Relaxed point defects in TiHfSi4O12 (C2)

Each is one defect in a periodic cell, named by the atoms that it adds and removes. Nearby atoms may have rearranged, and its site needn't be the most stable one. Unless it was free, the lattice is the bulk crystal's, which may come from another functional.

One O vacancy (Hf4O47Si16Ti4, charge +2), loosely relaxed in r2SCAN:
71
Lattice="-9.747 0 -0.0331 -1.8178 8.9295 5.0278 1.8178 8.9295 -5.0278" pbc="T T T"
O 0.471 8.304 -4.509
O -2.04 8.849 -4.018
O -4.922 8.93 -3.577
O -7.45 9.467 -3.131
O -2.528 11.104 -2.747
O -7.388 6.678 -2.58
Si -2.06 9.582 -2.582
Si -6.889 5.18 -2.487
Si -1.047 5.186 -2.499
Hf 0.884 7.961 -2.501
Si -5.932 9.532 -2.462
Hf -4.024 12.303 -2.463
O -0.59 6.697 -2.324
O -5.472 11.042 -2.159
O -5.18 14.158 -2.061
O -0.529 9.513 -1.933
O -5.359 5.072 -1.818
O -7.829 4.278 -1.542
O -3.024 8.817 -1.525
O -1.089 4.441 -1.063
O -5.932 8.626 -1.088
O -1.022 13.423 -1.012
O -3.509 3.907 -0.457
O -8.465 8.359 -0.522
O -3.529 12.788 -0.532
O -8.417 11.141 -0.321
O -3.37 15.502 -0.199
O -8.414 2.204 -0.082
Si -7.801 3.694 -0.052
O -3.689 6.714 -0.088
Ti -0.119 9.945 -0.078
Ti -4.867 14.483 -0.127
Si -2.879 17.053 -0.055
Si -6.751 17.309 -0.057
Ti -0.012 0.967 0.034
Si -2.988 8.217 -0.037
Si -1.986 12.666 0.035
O -6.085 15.811 -0.029
Si -1.925 3.675 0.088
Ti -4.812 5.322 0.09
Si -6.958 8.169 0.072
O -1.467 11.119 0.134
O -1.426 2.135 0.178
O -6.251 3.823 0.544
O -1.428 8.326 0.501
O -6.239 12.863 0.482
O -6.717 6.57 0.602
Si -7.735 12.231 0.618
O -8.612 4.691 0.945
O -3.862 9.054 1.028
O -8.7 13.432 1.064
O -6.804 9.027 1.427
O -1.854 4.331 1.545
O -1.917 13.311 1.504
Si -7.861 5.895 1.733
O -9.363 9.667 1.809
O -4.361 5.005 1.911
O -4.405 14.05 1.87
O -7.4 11.409 2.144
O -8.912 6.994 2.196
Si -7.839 9.811 2.385
Hf -10.631 7.986 2.454
Si -3.826 9.637 2.529
O -4.388 11.149 2.481
Hf -5.639 12.597 2.517
Si -2.82 5.15 2.555
O -2.301 6.662 2.639
O -2.286 9.524 3.136
O -4.78 8.779 3.509
O -7.753 9.357 3.924
O -10.123 8.391 4.424

One Hf vacancy (Hf3O48Si16Ti4, charge -4), loosely relaxed in r2SCAN:
71
Lattice="-9.747 0 -0.0331 -1.8178 8.9295 5.0278 1.8178 8.9295 -5.0278" pbc="T T T"
O 0.431 8.315 -4.523
O -2.03 8.897 -4.001
O -4.954 8.803 -3.556
O -7.465 9.528 -3.105
O -7.371 6.697 -2.692
O -2.516 11.104 -2.698
Si -6.88 5.186 -2.542
Si -1.048 5.184 -2.523
Hf 0.909 8.038 -2.516
Si -5.932 9.591 -2.533
Si -1.998 9.592 -2.535
Hf -3.964 12.403 -2.534
O -0.556 6.695 -2.373
O -5.412 11.103 -2.372
O -0.466 9.527 -1.96
O -5.35 5.068 -1.916
O -5.307 13.935 -1.873
O -7.854 4.443 -1.48
O -2.977 8.808 -1.51
O -7.818 13.492 -1.486
O -1.037 4.45 -1.087
O -5.9 8.9 -1.065
O -1.055 13.454 -1.119
O -3.479 3.859 -0.54
O -8.36 8.317 -0.543
O -3.49 12.78 -0.538
O -8.384 11.155 -0.317
Ti -9.671 0.9 -0.18
O -8.349 2.227 -0.189
O -3.476 6.651 -0.191
O -3.5 15.58 -0.218
Si -7.819 12.639 -0.115
Si -2.909 17.097 -0.08
Si -7.821 3.739 -0.021
Ti -4.846 5.467 0
Si -6.838 8.171 0.042
Si -2.817 8.157 -0.006
Si -1.928 12.665 -0.017
Ti -4.902 14.394 -0.036
Si -6.93 17.086 -0.035
Si -1.929 3.71 0.078
Ti -0.079 9.828 0.144
O -6.246 6.654 0.181
O -1.404 11.152 0.152
O -6.27 15.58 0.152
O -1.369 2.225 0.282
O -1.272 8.373 0.355
O -6.258 3.851 0.499
O -6.269 12.787 0.502
O -3.789 8.973 1.002
O -8.711 13.382 1.049
O -8.692 4.535 1.08
O -1.929 4.566 1.448
O -1.893 13.37 1.442
O -6.762 8.905 1.47
O -4.44 5.006 1.836
O -9.241 9.764 1.834
O -4.397 13.996 1.879
O -4.358 11.129 2.261
O -8.816 6.916 2.387
Si -8.661 5.385 2.497
Si -2.904 5.383 2.496
Si -7.787 9.629 2.514
Si -3.78 9.628 2.476
Hf -5.782 12.405 2.495
O -2.75 6.913 2.617
O -7.21 11.131 2.729
O -2.326 9.764 3.157
O -4.804 8.902 3.52
O -7.776 8.976 3.988
O -10.292 8.377 4.634

One Hf vacancy (Hf3O48Si16Ti4, charge -3, atomic moments summing to 0.8 μB), loosely relaxed in r2SCAN:
71
Lattice="-9.747 0 -0.0331 -1.8178 8.9295 5.0278 1.8178 8.9295 -5.0278" pbc="T T T"
O 0.433 8.315 -4.527
O -2.03 8.96 -4.019
O -4.942 8.872 -3.534
O -7.466 9.554 -3.101
O -7.368 6.711 -2.69
O -2.509 11.162 -2.704
Si -6.881 5.2 -2.537
Si -1.048 5.201 -2.53
Hf 0.908 8.05 -2.517
Si -5.941 9.649 -2.517
Si -1.99 9.646 -2.547
Hf -3.965 12.442 -2.532
O -0.563 6.713 -2.377
O -5.424 11.165 -2.359
O -0.465 9.553 -1.964
O -5.344 5.085 -1.911
O -5.353 14.011 -1.9
O -7.849 4.451 -1.475
O -2.988 8.869 -1.529
O -7.861 13.393 -1.48
O -1.035 4.448 -1.103
O -1.04 13.405 -1.108
O -5.901 8.961 -1.046
O -3.477 3.863 -0.541
O -8.363 8.314 -0.539
O -3.501 12.819 -0.545
O -8.381 11.113 -0.26
Ti -9.655 0.888 -0.195
O -8.307 2.2 -0.208
O -3.465 6.672 -0.222
O -3.519 15.613 -0.211
Si -2.818 8.186 -0.053
Si -7.826 12.599 -0.071
Si -2.911 17.13 -0.072
Si -7.798 3.717 -0.036
Si -1.92 3.672 0.033
Ti -4.836 5.501 -0.018
Si -6.837 8.2 0.035
Si -1.948 12.647 -0.002
Ti -4.912 14.431 -0.019
Si -6.929 17.117 0.018
O -1.365 2.187 0.223
O -6.229 6.683 0.172
Ti -0.094 9.817 0.158
O -1.44 11.13 0.17
O -6.282 15.602 0.187
O -1.274 8.353 0.326
O -6.245 3.888 0.506
O -6.269 12.793 0.503
O -3.772 8.935 1.021
O -8.705 4.477 1.069
O -8.711 13.377 1.064
O -1.885 4.468 1.442
O -1.897 13.382 1.436
O -6.8 8.868 1.498
O -4.396 5.079 1.863
O -9.265 9.737 1.855
O -4.402 14.014 1.872
O -4.348 11.141 2.257
O -9.095 6.796 2.371
Si -8.727 5.254 2.502
Si -2.84 5.255 2.488
Si -3.762 9.65 2.468
Si -7.803 9.65 2.523
Hf -5.781 12.419 2.495
O -2.482 6.8 2.618
O -7.214 11.141 2.733
O -2.3 9.735 3.136
O -4.767 8.871 3.494
O -7.794 8.936 3.969
O -10.29 8.355 4.667

One Ti vacancy (Hf4O48Si16Ti3, charge -4), loosely relaxed in r2SCAN:
71
Lattice="-9.747 0 -0.0331 -1.8178 8.9295 5.0278 1.8178 8.9295 -5.0278" pbc="T T T"
O -2.047 8.892 -3.986
O -4.977 8.893 -3.517
O -7.506 9.577 -2.95
O -7.356 6.738 -2.685
Hf 0.952 8.088 -2.66
O -2.498 11.204 -2.732
Si -1.984 9.694 -2.585
Si -6.903 5.226 -2.516
Si -5.982 9.712 -2.526
Hf -3.969 12.489 -2.55
Si -1.02 5.179 -2.441
O -5.394 11.203 -2.324
O -0.507 6.663 -2.193
O -5.356 5.147 -1.936
O -0.477 9.566 -1.919
O -5.381 14.036 -1.916
O -7.837 4.456 -1.459
O -2.953 8.954 -1.509
O -7.858 13.392 -1.497
O -1.089 4.294 -1.091
O -1.022 13.433 -1.09
O -5.866 9.021 -1.034
O -3.574 4.049 -0.566
O -8.382 8.4 -0.532
O -3.476 12.82 -0.546
O -8.293 16.925 -0.534
O -3.567 15.629 -0.323
O -7.772 2.04 -0.248
O -3.486 6.751 -0.201
O -8.381 11.163 -0.184
Si -7.685 3.572 -0.076
Si -7.812 12.679 -0.055
Si -2.913 17.135 -0.094
Si -2.062 3.568 0.04
Ti -4.872 5.546 -0.018
Si -6.836 8.273 0.012
Si -2.908 8.271 -0.047
Ti 0 9.892 -0.001
Si -1.936 12.677 0.018
Ti -4.872 14.442 -0.017
O -1.366 11.161 0.147
Si -6.833 17.134 0.06
O -1.981 2.037 0.216
O -6.257 6.754 0.163
O -6.179 15.628 0.287
O -6.171 4.05 0.529
O -1.362 8.397 0.495
O -6.271 12.821 0.51
O -1.454 16.923 0.5
O -3.883 9.015 0.999
O -8.657 4.303 1.054
O -8.724 13.436 1.052
O -1.908 4.452 1.423
O -6.792 8.954 1.475
O -1.887 13.388 1.461
O -4.39 5.148 1.899
O -9.269 9.567 1.884
O -4.365 14.033 1.882
O -9.238 6.669 2.162
O -4.354 11.197 2.286
Si -8.725 5.185 2.406
Si -2.843 5.223 2.479
Si -7.762 9.696 2.55
Si -3.763 9.707 2.49
Hf -5.776 12.487 2.513
O -2.385 6.734 2.649
Hf -10.702 8.092 2.623
O -7.25 11.206 2.698
O -2.239 9.576 2.914
O -4.769 8.891 3.483
O -7.701 8.894 3.951

One Si vacancy (Hf4O48Si15Ti4, charge -4), loosely relaxed in r2SCAN:
71
Lattice="-9.747 0 -0.0331 -1.8178 8.9295 5.0278 1.8178 8.9295 -5.0278" pbc="T T T"
O 0.467 8.184 -4.434
O -2.002 9.053 -3.98
O -4.95 9.075 -3.63
O -6.766 7.085 -3.294
O -7.492 9.549 -3.075
Si -6.788 5.566 -2.74
Hf -4.316 12.562 -2.717
Hf -8.626 7.655 -2.557
O -2.649 11.241 -2.642
Si -1.02 5.209 -2.475
Si -5.96 9.641 -2.481
Si -2.065 9.764 -2.518
O -0.7 6.776 -2.416
O -5.44 11.08 -2.069
O -5.392 5.111 -1.979
O -8.148 5.721 -1.897
O -0.515 9.594 -1.894
O -5.322 14.234 -1.71
O -2.994 8.89 -1.499
O -7.853 13.462 -1.42
O -5.904 8.773 -1.102
O -1.066 13.388 -1.06
O -0.951 4.518 -1.017
O -3.417 3.887 -0.589
O -8.372 8.313 -0.577
O -3.585 12.838 -0.556
O -8.382 1.98 -0.373
O -3.439 6.616 -0.21
O -8.415 11.166 -0.213
Si -2.943 8.126 -0.076
Ti -0.058 9.936 -0.08
O -3.488 15.618 -0.069
Ti -9.675 1.033 -0.023
Si -1.906 3.717 0.025
Ti -4.957 5.361 0.005
Si -6.847 8.113 0.032
Si -2.061 12.639 -0.018
Si -7.834 12.676 -0.021
Ti -4.844 14.43 0.101
Si -6.886 17.093 0.074
Si -2.876 17.121 0.055
O -1.437 2.194 0.165
O -6.309 6.615 0.248
O -1.45 11.122 0.154
O -6.228 15.629 0.345
O -5.814 3.854 0.365
O -1.391 8.342 0.486
O -6.296 12.79 0.554
O -3.86 8.881 1.048
O -8.766 13.416 1.073
O -8.092 4.164 1.446
O -1.936 4.413 1.487
O -6.796 8.877 1.452
O -1.967 13.313 1.452
O -9.291 9.505 1.829
O -4.464 5.168 1.968
O -4.397 13.934 1.969
O -9.217 6.612 2.16
O -4.379 11.089 2.332
Si -8.613 5.166 2.526
Si -2.935 5.181 2.517
Hf -0.909 7.943 2.486
Si -7.791 9.608 2.51
Si -3.82 9.592 2.503
Hf -5.827 12.416 2.542
O -2.38 6.676 2.689
O -7.279 11.108 2.689
O -2.289 9.491 3.064
O -4.752 8.82 3.588
O -7.769 8.819 3.915
O -10.188 8.222 4.416

One Si vacancy (Hf4O48Si15Ti4, charge -3, atomic moments summing to 0.8 μB), loosely relaxed in r2SCAN:
71
Lattice="-9.747 0 -0.0331 -1.8178 8.9295 5.0278 1.8178 8.9295 -5.0278" pbc="T T T"
O 0.47 8.156 -4.437
O -2.003 9.02 -3.989
O -4.947 9.079 -3.635
O -6.76 7.091 -3.295
O -7.505 9.547 -3.078
Si -6.781 5.572 -2.747
O -2.626 11.207 -2.66
Hf -8.629 7.653 -2.557
Hf -4.211 12.489 -2.609
Si -1.037 5.21 -2.461
Si -5.973 9.634 -2.497
Si -2.041 9.719 -2.529
O -0.703 6.771 -2.395
O -5.466 11.087 -2.08
O -5.402 5.124 -1.936
O -8.136 5.724 -1.899
O -0.505 9.579 -1.896
O -5.275 14.199 -1.754
O -2.996 8.882 -1.507
O -7.784 13.406 -1.489
O -5.895 8.777 -1.112
O -1.028 4.502 -1.01
O -1.049 13.397 -1.044
O -8.37 8.321 -0.573
O -3.507 3.877 -0.53
O -3.551 12.818 -0.541
O -8.419 1.99 -0.353
O -3.488 6.643 -0.192
O -8.402 11.168 -0.224
Si -2.947 8.157 -0.068
Ti -0.042 9.937 -0.084
O -3.483 15.593 -0.077
Ti -9.701 1.018 -0.024
Si -1.961 3.68 0.033
Ti -4.958 5.445 0.023
Si -6.848 8.165 0.035
Si -2.024 12.643 0.014
Si -7.805 12.671 -0.047
Si -2.868 17.101 0.044
O -1.49 2.156 0.148
Ti -4.848 14.432 0.105
Si -6.882 17.105 0.062
O -1.43 11.123 0.159
O -6.292 6.663 0.281
O -6.228 15.627 0.305
O -6.024 3.93 0.452
O -1.396 8.339 0.482
O -6.274 12.789 0.546
O -3.871 8.913 1.041
O -8.724 13.444 1.038
O -8.092 4.143 1.365
O -6.788 8.936 1.445
O -1.923 4.37 1.497
O -1.964 13.316 1.48
O -9.292 9.51 1.823
O -4.426 5.123 1.943
O -4.413 13.948 1.965
O -9.177 6.622 2.137
O -4.395 11.097 2.367
Si -8.56 5.198 2.507
Si -2.9 5.164 2.521
Hf -0.902 7.951 2.481
Si -7.798 9.637 2.513
Si -3.827 9.598 2.512
Hf -5.84 12.422 2.552
O -2.358 6.663 2.661
O -7.311 11.145 2.701
O -2.291 9.48 3.056
O -4.752 8.795 3.577
O -7.765 8.836 3.909
O -10.185 8.227 4.407

One interstitial O atom (Hf4O49Si16Ti4, charge -2), loosely relaxed in r2SCAN:
73
Lattice="-9.747 0 -0.0331 -1.8178 8.9295 5.0278 1.8178 8.9295 -5.0278" pbc="T T T"
O 0.411 8.392 -4.561
O -2.074 8.936 -4.022
O -4.972 8.859 -3.599
O -7.457 9.483 -3.196
O -2.515 11.146 -2.718
Hf -8.747 7.771 -2.629
Si -2 9.633 -2.563
Hf -3.979 12.429 -2.563
Si -1.097 5.174 -2.522
Si -6.974 5.45 -2.532
Si -5.938 9.637 -2.536
O -5.472 11.167 -2.444
O -0.659 6.697 -2.337
O -0.475 9.53 -1.976
O -5.347 14.021 -1.931
O -5.35 5.181 -1.848
O -7.094 6.982 -1.657
O -7.887 4.513 -1.496
O -2.989 8.88 -1.519
O -7.859 13.441 -1.439
O -1.069 4.453 -1.074
O -5.905 9.043 -1.043
O -1.005 13.388 -1.045
O -3.534 3.844 -0.551
O -8.5 8.417 -0.57
O -3.491 12.805 -0.574
O -8.36 11.157 -0.293
O -8.431 2.25 -0.226
O -3.428 6.67 -0.175
Si -6.888 8.006 -0.199
O -3.498 15.607 -0.22
Si -7.822 3.768 -0.086
Si -2.925 8.208 -0.056
Ti -9.701 9.912 -0.131
Si -2.935 17.139 -0.079
Ti -0.037 1.013 -0.001
Si -2.001 3.702 0.006
Ti -4.843 5.494 0.007
Si -7.739 12.642 -0.034
Si -1.96 12.616 0.017
Ti -4.863 14.393 -0.027
Si -6.847 17.087 -0.024
O -1.404 11.099 0.125
O -1.436 2.184 0.174
O -6.289 15.558 0.158
O -6.107 6.651 0.44
O -6.135 12.726 0.39
O -6.273 3.847 0.481
O -1.386 8.347 0.496
O -3.831 9.002 1.028
O -8.725 4.491 1.062
O -6.869 8.762 1.308
O -8.402 13.21 1.304
O -9.726 15.2 1.383
O -1.909 4.391 1.464
O -1.98 13.271 1.483
O -9.304 9.552 1.835
O -4.383 5.022 1.92
O -4.45 14.008 1.864
O -9.196 6.734 2.319
Si -7.739 9.534 2.395
O -4.367 11.232 2.355
Si -8.703 5.223 2.499
Si -2.859 5.164 2.53
Hf -0.938 8.009 2.479
Si -3.863 9.722 2.475
Hf -5.944 12.482 2.469
O -7.194 11.023 2.638
O -2.38 6.687 2.654
O -2.325 9.571 3.112
O -4.829 8.901 3.493
O -7.737 8.835 3.868
O -10.202 8.367 4.445

One interstitial O atom (Hf4O49Si16Ti4, charge -1, atomic moments summing to 0.9 μB), loosely relaxed in r2SCAN:
73
Lattice="-9.747 0 -0.0331 -1.8178 8.9295 5.0278 1.8178 8.9295 -5.0278" pbc="T T T"
O 0.405 8.37 -4.53
O -2.071 8.939 -4.004
O -7.666 6.448 -3.641
O -4.975 8.858 -3.586
O -7.463 9.498 -3.179
O -2.492 11.163 -2.7
Si -6.943 5.331 -2.556
Hf -8.803 7.882 -2.567
Si -2.003 9.643 -2.55
Hf -3.978 12.431 -2.566
Si -1.078 5.161 -2.529
Si -5.937 9.644 -2.538
O -0.594 6.675 -2.358
O -5.464 11.168 -2.427
O -0.472 9.51 -1.951
O -5.359 5.115 -1.912
O -5.351 14.007 -1.927
O -7.176 6.889 -1.753
O -7.901 4.461 -1.527
O -2.986 8.884 -1.508
O -7.861 13.401 -1.462
O -1.062 4.451 -1.08
O -5.911 9.007 -1.058
O -1.031 13.41 -1.063
O -3.506 12.801 -0.567
O -3.526 3.857 -0.54
O -8.467 8.409 -0.532
O -8.349 11.117 -0.298
O -8.416 2.227 -0.222
O -3.466 6.663 -0.203
O -3.505 15.602 -0.209
Si -7.824 3.751 -0.093
Si -6.877 8.092 -0.107
Si -2.928 8.194 -0.055
Ti -9.721 9.933 -0.085
Si -2.941 17.133 -0.063
Ti -0.028 1.007 -0.002
Si -1.985 3.705 0.015
Ti -4.863 5.481 -0.021
Si -7.777 12.626 -0.044
Si -1.967 12.627 0.003
Ti -4.878 14.404 -0.029
Si -6.849 17.1 -0.016
O -1.403 11.109 0.121
O -6.288 15.572 0.149
O -1.424 2.184 0.175
O -6.174 6.657 0.342
O -6.272 3.859 0.469
O -1.386 8.332 0.497
O -6.204 12.765 0.451
O -8.725 4.481 1.047
O -3.838 8.964 1.038
O -8.616 13.19 1.192
O -6.832 8.819 1.372
O -1.906 4.404 1.465
O -1.938 13.303 1.462
O -9.3 9.558 1.844
O -4.398 5.044 1.883
O -4.427 14.005 1.864
O -9.189 6.719 2.322
O -4.319 11.202 2.345
Si -7.746 9.589 2.437
Si -8.706 5.202 2.491
Si -2.873 5.18 2.509
Hf -0.928 7.991 2.487
Si -3.843 9.682 2.484
Hf -5.851 12.444 2.482
O -2.395 6.7 2.649
O -7.22 11.088 2.64
O -2.312 9.55 3.12
O -4.822 8.896 3.511
O -7.738 8.882 3.897
O -10.202 8.365 4.447

One interstitial Hf atom (Hf5O48Si16Ti4, charge +4), loosely relaxed in r2SCAN:
73
Lattice="-9.747 0 -0.0331 -1.8178 8.9295 5.0278 1.8178 8.9295 -5.0278" pbc="T T T"
O 0.426 8.437 -4.469
O -2.095 8.867 -3.845
O -4.945 8.904 -3.491
O -7.464 9.632 -3.078
O -7.347 6.745 -2.765
O -2.401 11.263 -2.822
Hf -3.829 12.572 -2.712
Si -6.857 5.236 -2.597
Si -1.072 5.209 -2.571
Hf 0.871 7.961 -2.509
Si -5.944 9.696 -2.529
Si -1.998 9.751 -2.499
O -0.636 6.735 -2.383
O -5.251 11.137 -2.112
O -5.32 5.182 -1.911
O -5.249 13.999 -1.876
O -0.515 9.515 -1.831
O -7.826 4.437 -1.579
O -7.717 13.247 -1.516
O -3.076 9.299 -1.272
O -1.029 4.442 -1.158
O -1.112 13.359 -1.149
O -5.897 9.168 -0.924
O -3.466 3.915 -0.522
O -8.371 8.314 -0.528
O -3.497 12.405 -0.5
O -3.464 6.782 -0.298
O -3.447 15.674 -0.257
O -8.33 2.239 -0.153
O -8.382 11.043 -0.239
Si -7.786 3.777 -0.118
Ti -4.843 5.609 -0.053
Si -7.736 12.509 -0.105
Ti -9.742 1.093 0.022
Si -1.901 3.8 0.037
Si -2.852 8.239 -0.017
Ti -9.746 9.887 0.023
Hf -4.715 10.791 -0.039
Si -1.885 12.595 0.026
Ti -4.837 14.589 -0.033
Si -2.936 17.218 0.027
Si -6.882 8.232 0.092
Si -6.841 17.148 0.068
O -1.378 2.265 0.211
O -6.22 6.76 0.185
O -6.278 15.602 0.231
O -1.356 11.093 0.276
O -6.213 3.905 0.426
O -6.136 12.269 0.415
O -1.36 8.335 0.578
O -8.624 4.555 1.022
O -3.868 9.062 1.043
O -8.459 13.384 1.033
O -1.837 4.585 1.436
O -1.907 13.434 1.38
O -6.72 9.06 1.47
O -4.369 5.188 1.83
O -4.436 13.976 1.793
O -9.254 9.528 1.917
O -4.384 11.149 2.058
O -9.14 6.705 2.447
Si -8.624 5.193 2.501
Si -2.833 5.274 2.505
Hf -10.611 7.971 2.58
Si -7.751 9.701 2.587
Si -3.798 9.701 2.603
Hf -5.881 12.536 2.618
O -2.437 6.8 2.738
O -7.282 11.221 2.799
O -2.28 9.621 3.154
O -4.841 9.082 3.639
O -7.705 8.921 3.997
O -10.201 8.384 4.557

One interstitial Ti atom (Hf4O48Si16Ti5, charge +4), loosely relaxed in r2SCAN:
73
Lattice="-9.747 0 -0.0331 -1.8178 8.9295 5.0278 1.8178 8.9295 -5.0278" pbc="T T T"
O -1.784 8.847 -3.941
O -5.044 8.799 -3.612
O -7.529 9.508 -3.274
O -7.504 6.692 -3.061
O -2.439 11.199 -2.819
Si -6.843 5.248 -2.579
Si -5.979 9.644 -2.594
Si -1.983 9.693 -2.571
Hf -3.979 12.407 -2.6
Si -1.086 5.221 -2.458
O -5.475 11.157 -2.513
Hf 0.774 8.058 -2.373
O -0.63 6.746 -2.236
O -5.339 5.172 -1.978
O -0.455 9.634 -1.886
O -5.349 13.951 -1.931
O -7.851 4.545 -1.555
O -2.972 8.962 -1.521
O -7.878 13.524 -1.503
O -5.97 8.976 -1.131
O -1.022 4.46 -1.041
O -1.018 13.635 -0.896
O -3.487 12.739 -0.568
O -3.524 3.946 -0.492
O -8.377 8.334 -0.527
O -8.436 16.668 -0.477
O -8.311 2.269 -0.322
O -3.516 15.454 -0.26
O -3.479 6.713 -0.183
O -8.37 11.209 -0.249
Si -7.761 3.813 -0.109
Si -2.93 8.245 -0.083
Si -7.735 12.687 -0.132
Si -2.915 16.925 -0.086
Ti -0.001 1.27 -0.006
Ti -4.874 5.554 -0.019
Si -6.815 8.249 0.039
Ti 0.004 10.051 -0.011
Ti -4.87 14.267 -0.021
Ti -9.738 15.322 -0.04
Si -6.824 16.933 0.04
Si -1.989 3.808 0.072
O -6.264 6.718 0.142
Si -2.008 12.682 0.091
O -1.374 11.202 0.196
O -6.211 15.466 0.216
O -1.44 2.263 0.278
O -1.301 16.667 0.433
O -6.224 3.949 0.451
O -1.366 8.33 0.479
O -6.257 12.744 0.525
O -8.727 13.635 0.859
O -8.728 4.46 1.005
O -3.773 8.976 1.085
O -1.897 4.535 1.519
O -6.772 8.97 1.474
O -1.868 13.504 1.47
O -9.293 9.639 1.835
O -4.406 5.171 1.94
O -4.396 13.949 1.891
O -9.107 6.754 2.189
Hf -10.517 8.059 2.324
Si -8.657 5.228 2.418
Si -2.901 5.246 2.541
Si -3.765 9.641 2.549
Si -7.765 9.7 2.521
O -4.273 11.152 2.471
Hf -5.766 12.406 2.558
O -7.314 11.208 2.77
O -2.236 6.69 3.017
O -2.213 9.509 3.227
O -4.697 8.791 3.566
O -7.965 8.858 3.893

One interstitial Ti atom (Hf4O48Si16Ti5, charge +3, atomic moments summing to 0.9 μB), loosely relaxed in r2SCAN:
73
Lattice="-9.747 0 -0.0331 -1.8178 8.9295 5.0278 1.8178 8.9295 -5.0278" pbc="T T T"
O -1.869 8.91 -3.96
O -5.01 8.841 -3.599
O -7.503 9.515 -3.204
O -7.521 6.65 -3.018
O -2.441 11.22 -2.754
Si -6.869 5.2 -2.555
Si -5.955 9.649 -2.561
Si -1.997 9.701 -2.558
Hf -3.982 12.427 -2.571
Si -1.076 5.225 -2.478
Hf 0.801 8.055 -2.394
O -5.465 11.166 -2.448
O -0.621 6.747 -2.25
O -5.354 5.151 -1.957
O -0.464 9.618 -1.887
O -5.346 13.986 -1.926
O -7.863 4.485 -1.522
O -2.983 8.95 -1.519
O -7.884 13.529 -1.475
O -1.019 4.429 -1.076
O -5.932 8.951 -1.11
O -1.015 13.539 -0.959
O -3.502 12.77 -0.55
O -3.51 3.909 -0.512
O -8.365 8.337 -0.526
O -8.451 16.924 -0.503
O -8.338 2.204 -0.273
O -8.358 11.187 -0.262
O -3.482 6.694 -0.196
O -3.489 15.521 -0.218
Si -7.781 3.748 -0.078
Si -2.937 8.229 -0.086
Si -7.739 12.675 -0.109
Si -2.896 17.016 -0.064
Ti 0.001 1.117 -0.006
Si -1.967 3.745 0.039
Ti -4.873 5.525 -0.02
Si -6.807 8.232 0.041
Ti 0.002 10.036 -0.009
Ti -4.871 14.351 -0.022
Ti -9.738 15.284 -0.041
Si -6.844 17.021 0.018
Si -2.004 12.673 0.068
O -1.411 2.2 0.228
O -6.261 6.697 0.157
O -1.386 11.183 0.212
O -6.248 15.528 0.174
O -6.237 3.91 0.471
O -1.379 8.335 0.48
O -6.241 12.772 0.508
O -1.289 16.919 0.457
O -8.73 13.536 0.921
O -8.729 4.429 1.039
O -3.811 8.953 1.063
O -1.863 13.516 1.44
O -1.883 4.476 1.485
O -6.761 8.957 1.473
O -9.281 9.621 1.837
O -4.39 5.15 1.918
O -4.398 13.985 1.884
O -9.118 6.753 2.205
Hf -10.544 8.057 2.347
Si -8.669 5.229 2.438
O -4.284 11.163 2.408
Si -2.874 5.199 2.516
Si -3.79 9.647 2.517
Si -7.75 9.706 2.511
Hf -5.762 12.428 2.529
O -7.309 11.227 2.707
O -2.217 6.649 2.972
O -2.241 9.515 3.158
O -4.732 8.835 3.553
O -7.875 8.917 3.912

One interstitial Si atom (Hf4O48Si17Ti4, charge +4), loosely relaxed in r2SCAN:
73
Lattice="-9.747 0 -0.0331 -1.8178 8.9295 5.0278 1.8178 8.9295 -5.0278" pbc="T T T"
O 0.428 8.429 -4.612
O -2.036 9.072 -4.029
O -4.979 9.284 -3.52
O -7.566 9.606 -3.109
O -7.391 6.69 -2.725
Hf 0.892 7.967 -2.669
Si -6.96 5.154 -2.568
Si -1.159 5.356 -2.458
Si -2.098 9.551 -2.501
O -0.682 6.864 -2.425
Si -6.081 9.715 -2.425
O -2.715 11.024 -2.435
Hf -3.89 12.532 -2.414
O -5.39 4.979 -2.014
O -5.963 11.317 -1.88
O -5.278 14.106 -1.889
O -0.553 9.516 -1.83
O -7.713 13.36 -1.651
O -7.848 4.362 -1.497
O -2.975 8.6 -1.531
O -5.949 8.86 -1.07
O -0.796 13.298 -1.093
O -1.12 4.687 -1.01
Si -7.065 12.124 -0.847
O -3.517 3.793 -0.636
O -8.385 8.292 -0.57
O -8.53 11.322 -0.458
O -3.555 12.727 -0.408
O -3.517 15.814 -0.368
Si -2.941 17.341 -0.157
O -8.362 2.252 -0.071
O -3.476 6.492 -0.093
Ti 0.002 1.099 -0.003
O -1.377 2.257 0.031
Si -7.766 3.763 -0.024
Si -1.977 3.766 -0.016
Ti -4.875 5.319 -0.018
Si -6.813 8.019 0.009
Si -2.936 8.017 -0.044
Ti -0.004 9.484 0.004
Si -9.742 12.465 -0.038
Ti -4.87 14.674 -0.02
O -6.272 6.494 0.056
Si -6.804 17.335 0.121
O -6.233 15.806 0.328
O -1.212 11.321 0.423
O -6.185 12.719 0.37
O -1.365 8.287 0.538
O -6.227 3.791 0.596
Si -2.675 12.125 0.809
O -8.625 4.682 0.97
O -3.802 8.853 1.038
O -8.957 13.319 1.044
O -1.894 4.367 1.457
O -6.772 8.602 1.496
O -2.03 13.363 1.611
O -9.195 9.517 1.8
O -3.777 11.313 1.837
O -4.47 14.106 1.85
O -4.358 4.977 1.972
Si -8.587 5.356 2.417
O -9.068 6.863 2.383
Si -3.663 9.716 2.387
O -7.033 11.027 2.407
Hf -5.86 12.535 2.377
Si -2.79 5.15 2.528
Si -7.649 9.552 2.468
Hf -10.64 7.96 2.635
O -2.354 6.683 2.702
O -2.179 9.601 3.072
O -4.765 9.295 3.487
O -7.708 9.067 3.994
O -10.173 8.424 4.574
